Relaxed crystal structures

Na5TbMo4O16 (I41/a), relaxed in r2SCAN:
{"group": "I4_1/a", "origin": 2, "cell": {"a": 11.396, "c": 11.337}, "sites": [["Na", "4a", 0, 0.25, 0.125], ["Na", "16f", 0.1209, 0.0458, 0.8436], ["Tb", "4b", 0, 0.25, 0.625], ["Mo", "16f", 0.0937, 0.0682, 0.3623], ["O", "16f", 0.0302, 0.3981, 0.275], ["O", "16f", 0.0611, 0.363, 0.7897], ["O", "16f", 0.0829, 0.4299, 0.5614], ["O", "16f", 0.1803, 0.4655, 0.9809]]}

Na4ThMo4O16 (I41/a), relaxed in r2SCAN:
{"group": "I4_1/a", "origin": 2, "cell": {"a": 11.435, "c": 11.807}, "sites": [["Na", "16f", 0.1198, 0.0316, 0.3438], ["Th", "4a", 0, 0.25, 0.125], ["Mo", "16f", 0.0917, 0.0689, 0.8669], ["O", "16f", 0.0399, 0.4088, 0.7975], ["O", "16f", 0.0605, 0.3637, 0.2873], ["O", "16f", 0.0887, 0.4288, 0.06], ["O", "16f", 0.1781, 0.4561, 0.4805]]}

Na8TbPaMo8O32 (I-4), relaxed in r2SCAN:
{"group": "I-4", "cell": {"a": 11.295, "c": 11.693}, "sites": [["Tb", "2a", 0, 0, 0], ["Pa", "2d", 0, 0.5, 0.75], ["Na", "8g", 0.1158, 0.7804, 0.2193], ["Na", "8g", 0.8818, 0.7206, 0.5292], ["Mo", "8g", 0.0889, 0.8184, 0.7453], ["Mo", "8g", 0.9096, 0.681, 0.0039], ["O", "8g", 0.0418, 0.1542, 0.6726], ["O", "8g", 0.9591, 0.3442, 0.0766], ["O", "8g", 0.0624, 0.114, 0.1586], ["O", "8g", 0.9427, 0.3874, 0.5947], ["O", "8g", 0.086, 0.1785, 0.9322], ["O", "8g", 0.9173, 0.329, 0.8157], ["O", "8g", 0.1793, 0.2058, 0.3517], ["O", "8g", 0.823, 0.2923, 0.3994]]}

Na3CaTbMo4O16 (P-1), relaxed in r2SCAN:
{"group": "P-1", "cell": {"a": 9.95, "b": 9.902, "c": 9.896, "alpha": 69.91, "beta": 72.27, "gamma": 110.6}, "sites": [["Na", "2i", 0.9599, 0.0855, 0.1887], ["Na", "2i", 0.8128, 0.3503, 0.2684], ["Na", "2i", 0.3738, 0.1494, 0.0399], ["Ca", "2i", 0.7234, 0.4151, 0.6253], ["Tb", "2i", 0.6239, 0.7525, 0.6261], ["Mo", "2i", 0.461, 0.0223, 0.698], ["Mo", "2i", 0.3014, 0.3403, 0.7212], ["Mo", "2i", 0.2791, 0.4761, 0.0606], ["Mo", "2i", 0.9399, 0.161, 0.5409], ["O", "2i", 0.3373, 0.6331, 0.1123], ["O", "2i", 0.8926, 0.0528, 0.7438], ["O", "2i", 0.2568, 0.8664, 0.7983], ["O", "2i", 0.2096, 0.4528, 0.6537], ["O", "2i", 0.8421, 0.6944, 0.5768], ["O", "2i", 0.4188, 0.0726, 0.2777], ["O", "2i", 0.7214, 0.8016, 0.3531], ["O", "2i", 0.6473, 0.4259, 0.156], ["O", "2i", 0.6469, 0.6609, 0.8691], ["O", "2i", 0.1301, 0.982, 0.5279], ["O", "2i", 0.4696, 0.8405, 0.5146], ["O", "2i", 0.4836, 0.5182, 0.3525], ["O", "2i", 0.147, 0.7095, 0.4774], ["O", "2i", 0.5118, 0.8556, 0.2064], ["O", "2i", 0.8035, 0.7805, 0.0654], ["O", "2i", 0.9345, 0.6364, 0.8444]]}

Na4UMo4O16 (I41/a), relaxed in r2SCAN:
{"group": "I4_1/a", "origin": 2, "cell": {"a": 11.334, "c": 11.756}, "sites": [["Na", "16f", 0.1176, 0.0311, 0.3444], ["U", "4a", 0, 0.25, 0.125], ["Mo", "16f", 0.0909, 0.0684, 0.8679], ["O", "16f", 0.0407, 0.4062, 0.7972], ["O", "16f", 0.061, 0.3641, 0.2855], ["O", "16f", 0.0855, 0.425, 0.0606], ["O", "16f", 0.1786, 0.4571, 0.4791]]}

Na3Ge3Mo2O12 (Ia-3d), relaxed in r2SCAN:
{"group": "Ia-3d", "cell": {"a": 12.392}, "sites": [["Na", "24c", 0.125, 0, 0.25], ["Ge", "24d", 0.375, 0, 0.25], ["Mo", "16a", 0, 0, 0], ["O", "96h", 0.0361, 0.0463, 0.6495]]}

Na6UMo4O18 (P-1), relaxed in r2SCAN:
{"group": "P-1", "cell": {"a": 7.014, "b": 9.679, "c": 13.458, "alpha": 73.22, "beta": 87.42, "gamma": 84.43}, "sites": [["Na", "2i", 0.033, 0.0825, 0.1173], ["Na", "2i", 0.1771, 0.5238, 0.5786], ["Na", "2i", 0.2419, 0.1658, 0.3369], ["Na", "2i", 0.2686, 0.708, 0.7804], ["Na", "2i", 0.3943, 0.7514, 0.0595], ["Na", "2i", 0.4702, 0.809, 0.4562], ["U", "2i", 0.0692, 0.3202, 0.8306], ["Mo", "2i", 0.0434, 0.1458, 0.5959], ["Mo", "2i", 0.2456, 0.4086, 0.0696], ["Mo", "2i", 0.3523, 0.5029, 0.3471], ["Mo", "2i", 0.4604, 0.0131, 0.828], ["O", "2i", -0.0124, 0.1492, 0.9079], ["O", "2i", -0.0009, 0.977, 0.6817], ["O", "2i", 0.082, 0.2649, 0.6745], ["O", "2i", 0.1224, 0.2877, 0.1685], ["O", "2i", 0.1546, 0.7796, 0.4832], ["O", "2i", 0.1239, 0.588, 0.0431], ["O", "2i", 0.143, 0.4964, 0.7565], ["O", "2i", 0.1619, 0.4505, 0.4339], ["O", "2i", 0.2492, 0.6117, 0.2243], ["O", "2i", 0.2678, 0.3418, 0.9581], ["O", "2i", 0.2416, 0.121, 0.5164], ["O", "2i", 0.2961, 0.8811, 0.8787], ["O", "2i", 0.3461, 0.0227, 0.0887], ["O", "2i", 0.3618, 0.1937, 0.8229], ["O", "2i", 0.4629, -0.0045, 0.2962], ["O", "2i", 0.5015, 0.6024, 0.3952], ["O", "2i", 0.477, 0.4087, 0.1092], ["O", "2i", 0.5175, 0.6596, 0.6605]]}
